Relaxed structures: FePt4

In FePt4, one Fe atom in 7 was replaced by Al or Au. All runs used one cell of 35 atoms, in which the atoms and the lattice relaxed.

FePt4 (R-3m), spin-polarized, relaxed in PBEsol:
{"group": "R-3m", "cell": {"a": 2.733, "c": 33.522}, "sites": [["Fe", "3a", 0, 0, 0], ["Pt", "6c", 0, 0, 0.2014], ["Pt", "6c", 0, 0, 0.395]]}

Al substituting for Fe in FePt4 (R-3m), 1 in 7, spin-polarized, relaxed in PBEsol:
{"group": "R-3", "cell": {"a": 7.245, "c": 33.456}, "sites": [["Al", "3a", 0, 0, 0], ["Fe", "18f", 0.0401, 0.8168, 0.6665], ["Pt", "6c", 0, 0, 0.201], ["Pt", "6c", 0, 0, 0.3964], ["Pt", "18f", 0.0471, 0.8087, 0.0604], ["Pt", "18f", 0.0474, 0.81, 0.8684], ["Pt", "18f", 0.0475, 0.809, 0.2712], ["Pt", "18f", 0.048, 0.8092, 0.4655]]}

Au substituting for Fe in FePt4 (R-3m), 1 in 7, spin-polarized, relaxed in PBEsol:
{"group": "R-3", "cell": {"a": 7.25, "c": 33.673}, "sites": [["Au", "3a", 0, 0, 0], ["Fe", "18f", 0.042, 0.2304, 0.6667], ["Pt", "6c", 0, 0, 0.2016], ["Pt", "6c", 0, 0, 0.3954], ["Pt", "18f", 0.0446, 0.2371, 0.2715], ["Pt", "18f", 0.0475, 0.2379, 0.4656], ["Pt", "18f", 0.048, 0.2384, 0.8675], ["Pt", "18f", 0.0487, 0.2445, 0.0639]]}
